Relaxed structures from a DFT study of an O vacancy in amorphous In-Ga-Zn oxide (In:Ga:Zn = 3:2:1)

They can include metastable forms and reference structures, such as a clean host or a free molecule. Learned potentials proposed many of the starting structures, and made any amorphous part.

A periodic cell (Ga24In36O101Zn12, charge +2), relaxed in HSE06:
173
Lattice="13.0886 0 0 0 13.0886 0 0 0 13.0886" pbc="T T T"
O 5.86 7.932 0.003
O 5.133 2.865 0.092
O 8.319 9.907 0.053
O 3.039 10.761 0.081
O 10.587 0.262 0.417
O 3.823 5.327 0.365
Ga 7.65 8.22 0.372
In 12.61 7.249 0.501
O 2.894 0.683 0.582
O 0.026 1.283 0.623
O 3.242 8.064 0.599
O 10.806 8.241 0.834
O 11.674 5.206 1.056
O 5.417 10.381 1.145
In 7.195 11.488 1.086
O 8.011 4.705 1.153
O 0.519 9.152 1.177
Ga 8.407 2.848 1.371
Zn 4.7 6.83 1.379
In 3.901 12.08 1.394
O 5.699 0.108 1.479
Ga 1.568 1.564 1.526
O 10.203 3.046 1.519
Zn 11.477 1.686 1.649
In 4.227 3.777 1.717
O 2.163 3.284 1.814
In 0.659 4.713 1.829
O 10.854 10.681 1.869
O 7.9 7.522 2.097
Zn 2.106 8.268 2.184
Zn 10.212 12.435 2.269
O 0.618 6.723 2.37
O 5.489 5.34 2.491
Ga 7.269 5.79 2.491
O 8.379 11.973 2.644
In 9.944 8.09 2.714
In 12.654 10.114 2.716
In 10.717 4.426 2.935
O 7.704 2.325 2.956
Zn 4.999 9.715 2.982
Zn 6.073 1.297 3.066
O 4.135 8.005 3.104
O 11.459 0.513 3.173
O 12.648 3.571 3.236
O 1.459 0.994 3.269
O 3.749 11.314 3.315
O 4.551 2.615 3.551
O 10.498 6.31 3.665
O 0.568 11.555 3.74
O 1.319 8.967 3.815
Ga 13.021 0.143 3.968
O 11.53 8.878 4.016
O 6.32 10.476 4.179
O 7.454 5.393 4.269
In 0.046 7.319 4.318
Ga 7.83 12.095 4.39
In 2.993 1.609 4.543
O 6.183 13.062 4.48
O 9.77 3.727 4.695
O 8.932 8.32 4.693
In 2.202 10.644 4.725
Ga 8.511 2.337 4.767
In 5.72 4.258 4.844
Ga 4.116 7.327 4.794
O 8.936 0.481 4.909
Ga 0.279 3.683 4.923
O 0.963 5.375 4.856
O 3.944 5.408 4.862
Ga 4.91 11.77 4.973
In 9.042 6.216 5.296
O 6.779 2.572 5.462
In 7.129 9.069 5.456
O 3.395 12.925 5.489
O 1.648 2.647 5.68
O 5.691 7.53 5.672
In 10.358 9.631 5.665
O 8.519 10.886 5.696
O 12.636 0.329 5.779
O 4.027 10.302 5.78
Ga 2.433 5.598 5.921
O 2.642 7.473 5.936
O 12.873 7.519 6.319
In 10.438 0.327 6.367
Zn 6.233 1.018 6.442
O 12.311 3.366 6.38
O 11.22 11.354 6.353
O 1.088 10.482 6.537
O 10.447 5.606 6.642
O 9.427 2.292 6.716
Ga 10.55 3.76 6.71
O 5.807 4.695 6.987
O 7.921 6.942 7.044
Ga 12.914 11.744 7.023
O 5.924 12.253 6.958
In 0.332 1.714 7.21
Ga 6.151 6.502 7.179
In 1.307 8.58 7.323
Ga 11.546 6.885 7.434
O 10.418 8.416 7.447
Zn 3.031 12.604 7.414
O 6.791 9.524 7.483
Zn 5.01 10.31 7.466
O 2.415 5.146 7.667
In 7.804 11.436 7.736
O 1.142 12.894 7.876
O 9.177 12.986 8.043
O 3.902 1.107 8.165
O 11.64 1.074 8.224
O 6.566 1.752 8.34
Ga 6.1 3.608 8.49
Zn 0.701 4.74 8.535
In 8.32 8.279 8.604
In 8.671 1.989 8.672
O 12.291 5.872 8.748
O 10.455 3.684 8.778
O 5.405 6.949 8.775
O 2.745 8.391 8.82
O 3.901 11.248 8.753
O 0.871 2.848 8.921
O 12.898 8.537 8.873
O 12.205 11.43 8.891
O 9.157 10.238 8.981
O 7.811 3.946 9.143
In 3.394 6.349 9.051
In 11.177 9.627 9.132
In 5.307 0.009 9.269
In 2.906 2.436 9.378
O 4.603 3.778 9.565
O 6.879 11.857 9.597
In 10.6 12.664 9.619
Ga 9.327 4.853 9.662
O 9.43 6.697 9.683
In 11.702 2.366 9.938
Ga 3.217 9.892 9.862
In 0.812 12.403 9.934
O 1.565 5.636 10.263
In 13.086 7.064 10.294
O 9.736 1.385 10.398
O 2.189 0.697 10.53
O 7.438 8.711 10.486
O 1.685 10.64 10.557
O 12.328 0.434 10.863
In 5.841 7.448 10.884
O 4.046 6.331 11.01
In 7.976 10.745 10.96
O 10.771 8.998 11.117
O 4.426 9.232 11.104
O 4.842 0.774 11.228
Ga 9.994 7.365 11.343
O 9.866 11.657 11.349
O 2.807 3.08 11.504
O 12.333 3.533 11.507
O 6.527 5.405 11.521
Zn 1.117 4.07 11.551
O 9.551 4.542 11.578
In 4.71 4.331 11.682
O 11.588 6.441 11.719
Ga 3.183 1.253 11.938
O 0.885 8.003 11.941
Zn 9.155 0.52 12.162
In 2.499 6.621 12.335
Ga 11.251 4.696 12.413
O 7.416 12.445 12.365
Ga 8.045 5.216 12.455
O 8.647 6.987 12.515
In 1.187 10.065 12.507
O 12.586 11.294 12.607
Ga 12.217 0.001 12.662
In 6.201 1.109 12.742
O 8.025 2.017 12.912
In 10.656 10.237 12.9
O 0.935 5.429 12.994
Ga 4.381 9.398 12.953

A periodic cell (Ga24In36O101Zn12, charge +2), relaxed in r2SCAN:
173
Lattice="13.0886 0 0 0 13.0886 0 0 0 13.0886" pbc="T T T"
O 5.086 2.903 0.012
O 8.351 9.931 0.046
O 3.115 10.847 0.048
O 2.761 0.627 0.131
O 12.602 11.206 0.095
O 3.783 5.353 0.296
Ga 7.695 8.242 0.39
O 3.337 8.152 0.504
O 10.534 0.183 0.575
In 12.746 7.265 0.599
O 10.972 8.303 0.78
O 0.022 1.143 0.999
O 11.655 5.26 1.014
In 7.089 11.523 1.079
O 8.118 4.755 1.222
Zn 4.699 6.873 1.324
O 5.422 10.335 1.26
O 5.568 0.113 1.437
Ga 1.768 1.441 1.443
Ga 8.34 2.815 1.405
O 10.158 2.959 1.437
O 0.816 9.193 1.447
In 3.688 12.187 1.546
In 4.201 3.807 1.66
In 0.605 4.593 1.722
O 2.126 3.212 1.817
Zn 11.494 1.736 1.955
O 7.969 7.605 2.121
O 10.587 10.534 2.068
Zn 2.57 8.881 2.179
O 5.498 5.392 2.347
Zn 10.066 12.42 2.347
O 0.695 6.565 2.376
Ga 7.253 5.889 2.48
In 12.605 10.392 2.492
In 10.521 4.52 2.728
In 10.07 8.27 2.689
O 8.24 11.993 2.655
O 2.609 0.496 2.784
Zn 5.947 1.316 3.029
O 7.565 2.369 2.973
O 12.402 3.481 3.041
O 3.224 10.622 3.015
O 4.174 7.994 3.062
Zn 5.062 9.748 3.138
O 11.349 0.396 3.348
O 4.573 2.747 3.472
O 10.476 6.372 3.591
O 12.049 8.771 3.805
O 0.499 11.652 3.83
Ga 12.856 0.182 4.301
O 7.238 5.637 4.3
In 0.304 7.036 4.322
O 5.921 12.981 4.344
O 6.325 10.43 4.384
Ga 7.621 12.183 4.369
In 3.024 1.603 4.549
O 9.52 3.887 4.509
Ga 0.005 3.392 4.726
In 5.63 4.241 4.743
O 9.254 8.451 4.699
O 8.802 0.554 4.795
O 0.824 1.676 4.778
Ga 8.407 2.398 4.845
O 3.884 5.496 4.802
Ga 3.851 7.349 4.755
O 0.957 4.966 4.879
In 2.254 10.943 4.851
In 9.066 6.046 5.179
O 2.108 7.948 5.162
O 6.631 2.557 5.472
In 7.442 9.119 5.535
Ga 5.06 11.787 5.496
O 3.293 12.786 5.482
In 11.055 9.062 5.653
O 8.483 11.184 5.755
Ga 2.555 4.772 5.852
O 5.21 7.777 5.947
O 3.993 10.332 5.916
O 12.195 0.046 6.067
O 2.982 3.026 6.093
In 10.09 12.73 6.122
O 12.585 7.497 6.21
O 12.197 3.199 6.313
O 0.976 10.357 6.44
O 11.189 10.847 6.599
Zn 5.86 1.313 6.677
O 9.249 2.421 6.701
O 10.325 5.484 6.723
O 7.862 7.168 6.733
Ga 10.533 3.67 6.938
O 5.852 4.78 6.887
Ga 6.132 6.574 7.033
O 5.997 12.462 6.985
Ga 12.858 11.596 7.109
In 1.359 8.414 7.176
In 0.156 1.611 7.258
O 2.262 5.838 7.385
Zn 4.749 9.274 7.367
Ga 11.444 6.71 7.509
O 6.765 9.537 7.508
Zn 3.03 12.567 7.465
O 10.383 8.24 7.586
In 7.723 11.45 7.794
O 1.129 12.836 7.77
O 4.108 1.103 7.897
O 9.248 12.993 8.035
Ga 6.166 3.764 8.435
Zn 0.81 4.898 8.428
O 6.546 1.894 8.476
O 1.105 3.034 8.501
O 3.102 8.589 8.493
In 8.314 8.288 8.574
O 11.829 1.087 8.667
In 8.646 1.957 8.678
O 5.568 7.02 8.738
O 12.295 5.828 8.811
O 13.053 8.559 8.791
O 3.927 11.381 8.775
In 3.054 2.544 8.945
O 10.474 3.622 8.892
In 3.55 6.324 8.973
In 11.204 9.616 9.025
O 9.17 10.275 8.992
O 12.239 11.434 8.976
O 7.844 4.042 9.113
O 4.545 4.089 9.322
In 5.282 13.02 9.259
Ga 9.342 4.861 9.704
O 9.408 6.696 9.676
O 6.975 11.968 9.659
In 10.597 12.64 9.677
Ga 3.266 10.036 9.835
In 0.808 12.507 9.921
O 2.273 0.827 10.115
O 1.63 5.771 10.171
In 11.583 2.316 10.257
In 0.001 7.151 10.303
O 9.663 1.332 10.493
O 7.522 8.714 10.502
O 1.678 10.692 10.579
In 5.904 7.49 10.895
O 4.088 6.426 10.967
In 8.006 10.753 10.978
O 4.87 0.928 11.059
O 10.851 9.02 11.051
O 4.481 9.325 11.057
O 12.402 0.326 11.17
O 2.848 3.187 11.235
Ga 10.015 7.415 11.31
Zn 1.198 4.169 11.419
O 9.904 11.657 11.431
O 6.565 5.408 11.54
Ga 3.151 1.354 11.626
O 12.431 3.565 11.591
In 4.7 4.379 11.618
O 9.577 4.513 11.596
O 11.604 6.476 11.667
O 0.867 8.091 12.011
Zn 9.129 0.501 12.287
In 2.524 6.697 12.315
Ga 11.284 4.769 12.376
O 7.378 12.449 12.358
Ga 8.082 5.227 12.498
O 8.72 7 12.541
In 1.262 10.116 12.579
In 6.109 1.109 12.705
O 7.954 2.006 12.932
O 0.935 5.464 12.917
Ga 4.471 9.504 12.922
In 10.593 10.228 12.925
Ga 12.231 13.035 12.954
O 5.925 7.971 13.05

A periodic cell (Ga24In36O101Zn12, charge +2), relaxed in HSE06:
173
Lattice="13.0886 0 0 0 13.0886 0 0 0 13.0886" pbc="T T T"
O 12.583 11.187 0.041
O 2.762 0.629 0.14
O 8.356 9.925 0.056
O 3.079 10.828 0.086
O 3.746 5.341 0.23
Ga 7.683 8.245 0.406
O 3.331 8.155 0.482
O 10.53 0.181 0.577
In 12.752 7.271 0.633
O 10.977 8.295 0.82
O 0.018 1.144 0.957
O 11.66 5.268 1.031
In 7.087 11.527 1.075
O 8.091 4.732 1.227
O 5.423 10.347 1.244
Zn 4.686 6.9 1.272
O 5.556 0.103 1.409
Ga 1.751 1.455 1.424
Ga 8.361 2.807 1.398
O 10.176 2.98 1.425
O 0.808 9.203 1.459
In 3.676 12.203 1.535
In 4.216 3.825 1.605
In 0.606 4.603 1.736
O 2.123 3.224 1.779
Zn 11.492 1.727 1.924
O 7.933 7.582 2.125
Zn 2.594 8.95 2.148
O 10.623 10.543 2.069
O 5.478 5.439 2.222
O 0.661 6.548 2.425
Zn 10.08 12.415 2.358
Ga 7.217 5.857 2.503
In 12.601 10.347 2.555
O 8.243 11.981 2.649
In 10.529 4.505 2.744
In 10.038 8.233 2.7
O 2.563 0.496 2.768
Zn 5.984 1.299 3.004
O 7.639 2.281 2.958
O 3.236 10.673 3.023
O 12.417 3.51 3.072
O 4.156 8.043 3.063
Zn 5.073 9.777 3.131
O 11.393 0.408 3.333
O 4.613 2.721 3.351
O 10.303 6.337 3.586
O 12.047 8.715 3.82
O 0.495 11.647 3.858
Ga 12.873 0.194 4.318
O 7.151 5.524 4.306
O 5.939 12.965 4.331
In 0.368 7.038 4.368
O 6.337 10.425 4.396
Ga 7.637 12.182 4.365
In 3.062 1.601 4.478
O 9.512 3.848 4.506
Ga 3.861 7.391 4.749
O 9.263 8.538 4.673
O 8.837 0.535 4.812
O 0.863 1.691 4.825
Ga 8.397 2.369 4.835
Ga 0.001 3.389 4.758
O 3.892 5.558 4.769
In 5.484 4.13 4.853
In 2.274 10.992 4.855
O 0.983 4.934 4.96
In 8.979 5.916 5.189
O 2.115 7.957 5.208
O 6.622 2.509 5.458
In 7.472 9.137 5.53
Ga 5.081 11.798 5.498
O 3.311 12.819 5.48
In 11.047 9.034 5.652
O 3.404 3.125 5.846
Ga 2.62 4.776 5.847
O 8.471 11.199 5.777
O 4 10.36 5.909
O 5.202 7.786 5.964
O 12.191 0.052 6.076
In 10.094 12.69 6.134
O 12.597 7.496 6.224
O 12.158 3.157 6.314
O 1.003 10.384 6.444
O 11.213 10.839 6.539
Zn 5.84 1.319 6.71
O 9.211 2.447 6.734
O 10.319 5.466 6.707
O 7.866 7.161 6.701
O 5.878 4.776 6.934
Ga 10.524 3.657 6.974
Ga 6.135 6.576 7.021
O 5.996 12.464 6.999
Ga 12.855 11.594 7.102
In 1.345 8.465 7.196
In 0.138 1.597 7.275
Zn 4.759 9.278 7.342
O 2.346 5.806 7.394
Ga 11.437 6.69 7.492
O 6.793 9.53 7.495
Zn 3.022 12.603 7.469
O 10.4 8.232 7.598
In 7.724 11.447 7.801
O 1.113 12.831 7.787
O 4.098 1.117 7.947
O 9.27 12.982 8.044
O 1.289 3.069 8.214
Zn 0.852 4.902 8.406
O 6.544 1.889 8.497
Ga 6.177 3.761 8.478
O 3.089 8.613 8.493
In 8.321 8.287 8.56
O 11.864 1.116 8.723
In 8.629 1.939 8.681
O 5.575 7.035 8.728
O 12.333 5.83 8.775
O 13.056 8.566 8.825
O 3.909 11.407 8.785
O 10.48 3.636 8.923
In 3.081 2.539 9.038
In 3.562 6.379 8.964
O 9.178 10.26 8.977
O 12.211 11.429 8.959
In 11.203 9.601 9.052
O 7.848 4.008 9.165
In 5.283 13 9.265
O 4.574 4.071 9.378
Ga 9.331 4.854 9.736
O 9.389 6.687 9.677
O 6.974 11.949 9.655
In 10.601 12.641 9.69
Ga 3.255 10.06 9.836
In 0.779 12.511 9.922
O 2.2 0.863 10.151
O 1.617 5.766 10.183
In 11.524 2.315 10.311
In 13.079 7.13 10.306
O 9.641 1.321 10.488
O 7.517 8.721 10.477
O 1.671 10.718 10.588
O 4.077 6.468 10.944
In 5.903 7.51 10.889
In 8.012 10.742 10.974
O 4.843 0.882 11.065
O 10.82 9.016 11.064
O 4.472 9.361 11.053
O 12.366 0.309 11.169
O 2.827 3.182 11.233
Ga 9.996 7.407 11.308
O 9.894 11.644 11.426
Zn 1.19 4.186 11.463
O 6.557 5.44 11.549
Ga 3.14 1.348 11.639
O 12.413 3.574 11.598
In 4.701 4.404 11.6
O 9.567 4.532 11.625
O 11.589 6.475 11.655
O 0.846 8.091 12.018
Zn 9.11 0.472 12.293
In 2.511 6.711 12.293
Ga 11.279 4.785 12.398
O 7.362 12.432 12.352
Ga 8.063 5.244 12.522
O 8.711 7.011 12.551
In 1.237 10.113 12.574
In 6.099 1.107 12.691
O 7.943 1.976 12.947
O 0.923 5.496 12.944
Ga 4.464 9.52 12.912
In 10.592 10.21 12.942
Ga 12.216 13.011 12.949
O 5.074 2.903 13.044
O 5.922 8.009 13.018

A periodic cell (Ga24In36O101Zn12, charge +2), relaxed in r2SCAN:
173
Lattice="13.0886 0 0 0 13.0886 0 0 0 13.0886" pbc="T T T"
O 8.308 9.991 0.023
O 2.874 0.687 0.1
O 5.2 3.002 0.15
O 3.015 10.851 0.247
O 3.758 5.436 0.349
Ga 7.612 8.323 0.396
O 10.621 0.375 0.546
In 12.596 7.316 0.527
O 3.226 8.173 0.569
O 0.103 1.338 0.808
O 10.732 8.292 0.777
O 11.653 5.339 1.069
O 8.053 4.764 1.193
O 0.423 9.178 1.174
O 5.466 10.373 1.184
In 7.156 11.573 1.162
Ga 1.831 1.584 1.334
Zn 4.673 6.953 1.343
Ga 8.397 2.867 1.411
O 10.202 3.088 1.444
O 5.652 0.149 1.612
In 3.696 12.301 1.599
In 4.25 3.967 1.721
Zn 11.586 1.843 1.827
In 0.686 4.726 1.781
O 2.19 3.308 1.905
O 10.797 10.784 1.927
O 7.877 7.656 2.103
Zn 2.103 8.37 2.141
O 5.517 5.572 2.4
O 0.78 6.7 2.446
Zn 10.177 12.554 2.381
Ga 7.292 5.911 2.495
O 2.542 0.627 2.741
In 9.918 8.205 2.728
In 12.625 10.201 2.778
O 8.297 12.048 2.793
In 10.601 4.515 2.852
Zn 4.987 9.68 2.944
O 7.732 2.219 2.982
O 12.51 3.563 3.045
O 4.051 8.019 3.118
Zn 5.976 1.389 3.185
O 11.455 0.628 3.318
O 3.769 11.176 3.412
O 4.689 2.941 3.485
O 10.236 6.329 3.586
O 1.223 9.103 3.707
O 0.591 11.751 3.748
O 11.457 8.963 3.994
Ga 12.966 0.254 4.209
O 6.266 10.517 4.233
O 7.445 5.385 4.25
In 3.148 1.751 4.414
In 0.655 7.138 4.482
O 4.862 0.524 4.641
Ga 7.927 12.026 4.614
Ga 0.138 3.43 4.711
O 9.809 3.643 4.68
O 8.85 8.309 4.72
In 2.126 10.642 4.732
O 0.973 1.714 4.824
Ga 8.535 2.264 4.788
O 1.185 4.928 4.837
Ga 4.001 7.269 4.798
O 9.037 0.427 4.93
In 5.791 4.229 4.859
O 4.024 5.412 4.891
Ga 4.992 11.776 4.945
In 8.988 6.248 5.317
O 6.817 2.506 5.474
In 7.085 9.063 5.535
O 5.529 7.64 5.743
O 2.417 7.654 5.656
In 10.444 9.488 5.705
O 8.711 10.763 5.737
Ga 2.685 4.727 5.934
O 12.383 0.017 5.999
O 3.668 11.164 6.04
O 6.632 12.371 6.075
O 3.066 2.92 6.243
O 12.781 7.438 6.248
O 12.296 3.227 6.276
In 10.373 0.284 6.532
Zn 5.905 1.111 6.476
O 0.991 10.368 6.538
Ga 10.534 3.713 6.592
O 10.399 5.543 6.638
O 9.425 2.251 6.771
O 11.16 10.991 6.941
O 5.835 4.726 6.988
O 7.846 6.965 7.026
In 0.264 1.588 7.165
Ga 6.074 6.551 7.178
Ga 12.909 11.609 7.203
In 1.267 8.459 7.302
Ga 11.512 6.806 7.432
O 10.341 8.29 7.504
O 2.327 5.428 7.575
O 6.882 9.57 7.556
Zn 3.121 12.151 7.561
O 4.239 0.736 7.7
In 7.926 11.441 7.663
O 1.266 12.828 7.801
O 9.196 13 8.224
O 11.683 1.121 8.385
O 6.58 1.765 8.398
In 3.119 2.418 8.472
Ga 6.146 3.647 8.488
Zn 0.724 4.769 8.512
O 1.062 2.875 8.61
In 8.37 8.277 8.598
In 8.683 2.041 8.758
O 10.42 3.706 8.811
O 12.268 5.84 8.773
O 5.387 7.041 8.794
O 12.842 8.553 8.813
O 2.645 8.396 8.877
In 3.378 6.381 9.047
In 11.175 9.738 9.012
O 4.119 11.144 8.998
Zn 5.735 9.99 9.11
O 9.14 10.276 9.098
O 12.35 11.525 9.133
O 7.805 4.003 9.197
In 5.312 0.101 9.399
O 4.529 3.742 9.39
O 6.788 11.753 9.488
Ga 9.332 4.916 9.693
O 9.364 6.762 9.765
In 10.714 12.732 9.78
Ga 3.086 9.878 9.92
O 2.579 0.829 9.988
In 11.651 2.463 10.033
In 0.936 12.632 9.961
O 1.539 5.703 10.229
In 13.055 7.131 10.281
O 7.093 8.943 10.291
O 9.762 1.442 10.509
O 1.703 10.823 10.638
O 12.491 0.606 11.013
O 4.033 6.321 10.997
In 5.848 7.382 10.965
In 8.042 10.846 11.021
O 10.74 9.113 11.095
O 4.368 9.265 11.125
O 4.996 1.071 11.162
Ga 10.005 7.477 11.417
O 12.359 3.636 11.544
Zn 1.137 4.17 11.51
O 6.5 5.366 11.516
O 9.879 11.8 11.477
Ga 3.217 1.461 11.584
O 2.779 3.239 11.581
O 9.543 4.593 11.613
In 4.632 4.324 11.663
O 11.572 6.516 11.72
O 0.891 8.12 11.893
Zn 9.177 0.598 12.291
In 2.476 6.721 12.309
Ga 11.237 4.774 12.445
O 8.51 7.086 12.421
O 7.34 12.495 12.383
Ga 8.02 5.251 12.482
In 1.181 10.17 12.568
O 12.587 11.4 12.715
Ga 12.273 0.116 12.816
In 6.135 1.176 12.876
In 10.688 10.315 12.946
O 8 2.044 12.953
O 0.881 5.547 12.972
Ga 4.365 9.54 12.982
O 5.845 7.993 13.057

A periodic cell (Ga24In36O101Zn12, charge +2), relaxed in HSE06:
173
Lattice="13.0886 0 0 0 13.0886 0 0 0 13.0886" pbc="T T T"
O 8.297 9.998 0.023
O 2.863 0.694 0.09
O 5.193 2.999 0.123
O 3.758 5.437 0.335
O 3.005 10.845 0.269
Ga 7.591 8.342 0.404
O 10.622 0.379 0.535
In 12.605 7.331 0.515
O 3.225 8.17 0.59
O 0.102 1.316 0.818
O 10.752 8.301 0.797
O 11.672 5.363 1.073
O 8.039 4.77 1.205
O 0.435 9.17 1.185
O 5.48 10.358 1.179
In 7.146 11.577 1.154
Ga 1.829 1.594 1.322
Zn 4.673 6.949 1.339
Ga 8.404 2.883 1.383
O 10.207 3.101 1.443
O 5.631 0.142 1.575
In 3.677 12.315 1.587
In 4.261 3.969 1.695
Zn 11.577 1.83 1.815
In 0.707 4.746 1.776
O 2.192 3.322 1.868
O 10.847 10.817 1.882
O 7.857 7.662 2.109
Zn 2.097 8.36 2.167
O 5.522 5.57 2.38
Zn 10.182 12.548 2.365
Ga 7.293 5.907 2.521
O 0.806 6.684 2.493
O 2.551 0.647 2.728
In 9.892 8.169 2.717
In 10.631 4.528 2.83
In 12.613 10.171 2.786
O 8.285 12.048 2.79
O 7.71 2.208 2.93
Zn 4.966 9.689 2.936
O 12.537 3.602 3.049
Zn 5.946 1.392 3.137
O 4.048 8.021 3.148
O 11.451 0.634 3.322
O 3.752 11.188 3.395
O 4.678 2.951 3.465
O 10.1 6.292 3.557
O 1.208 9.095 3.742
O 0.557 11.734 3.766
O 11.374 8.983 3.962
Ga 12.939 0.236 4.233
O 6.242 10.51 4.235
O 7.417 5.369 4.275
In 3.163 1.737 4.406
In 0.739 7.099 4.52
O 4.878 0.524 4.62
O 9.81 3.576 4.597
Ga 7.95 12.04 4.616
Ga 8.491 2.256 4.698
Ga 0.184 3.398 4.697
In 2.116 10.658 4.723
O 0.983 1.675 4.83
Ga 4.023 7.274 4.825
O 8.81 8.304 4.754
O 9.031 0.459 4.932
In 5.772 4.215 4.875
O 1.214 4.895 4.893
O 4.042 5.42 4.912
Ga 4.99 11.783 4.927
In 8.93 6.273 5.343
O 6.814 2.507 5.449
In 7.061 9.092 5.528
O 2.443 7.652 5.697
In 10.429 9.453 5.71
O 8.746 10.783 5.725
O 5.555 7.632 5.764
Ga 2.73 4.698 5.962
O 3.652 11.209 6.013
O 12.329 13.086 6.026
O 6.654 12.362 6.059
O 3.136 2.898 6.214
O 12.274 3.163 6.213
O 12.793 7.443 6.233
Ga 10.53 3.708 6.401
In 10.358 0.408 6.533
Zn 5.936 1.099 6.467
O 10.422 5.518 6.548
O 1.032 10.395 6.552
O 9.423 2.312 6.794
O 5.829 4.708 7.01
O 11.229 10.838 6.984
O 7.851 6.896 7.097
In 0.241 1.576 7.19
Ga 6.072 6.532 7.204
Ga 12.906 11.597 7.215
In 1.244 8.495 7.303
Ga 11.516 6.771 7.392
O 10.333 8.229 7.497
O 6.926 9.57 7.539
O 2.395 5.401 7.601
Zn 3.132 12.153 7.574
O 4.271 0.726 7.727
In 7.977 11.434 7.652
O 1.254 12.832 7.803
O 9.233 13.001 8.195
O 11.678 1.162 8.418
O 6.63 1.756 8.389
In 3.138 2.397 8.466
O 1.116 2.891 8.52
Ga 6.15 3.626 8.502
Zn 0.758 4.781 8.507
In 8.378 8.262 8.605
O 12.294 5.85 8.738
In 8.719 2.094 8.778
O 5.362 7.059 8.795
O 12.854 8.565 8.831
O 10.389 3.71 8.938
O 2.628 8.436 8.868
In 3.352 6.453 9.049
In 11.182 9.73 8.983
O 4.138 11.131 8.996
Zn 5.756 10.001 9.069
O 9.15 10.25 9.09
O 12.342 11.544 9.141
O 7.777 4.004 9.252
In 5.382 0.12 9.39
O 4.555 3.655 9.422
O 6.824 11.754 9.463
Ga 9.295 4.92 9.759
O 9.333 6.763 9.804
In 10.714 12.732 9.777
Ga 3.089 9.901 9.93
O 2.533 0.859 9.99
In 0.923 12.639 9.965
In 11.606 2.463 10.098
O 1.523 5.724 10.231
In 13.043 7.134 10.277
O 7.075 8.95 10.28
O 9.742 1.409 10.514
O 1.717 10.852 10.655
O 12.482 0.607 11.023
O 4.015 6.323 10.984
In 5.823 7.4 10.964
In 8.046 10.835 11.014
O 10.738 9.114 11.095
O 4.333 9.253 11.149
O 4.98 1.01 11.165
Ga 10 7.488 11.429
Zn 1.142 4.193 11.523
O 6.483 5.404 11.54
O 9.875 11.783 11.46
Ga 3.212 1.466 11.572
O 2.779 3.245 11.59
O 12.36 3.644 11.576
In 4.624 4.334 11.652
O 9.525 4.623 11.674
O 11.572 6.527 11.719
O 0.891 8.129 11.889
Zn 9.163 0.577 12.291
In 2.483 6.744 12.312
O 7.338 12.486 12.38
Ga 11.238 4.795 12.456
Ga 7.998 5.296 12.511
O 8.519 7.112 12.456
In 1.182 10.171 12.571
O 12.594 11.391 12.691
Ga 12.274 0.102 12.818
In 6.13 1.175 12.857
In 10.699 10.314 12.931
O 7.988 2.027 12.956
O 0.89 5.586 12.985
O 5.838 7.997 13.049
Ga 4.353 9.54 12.995
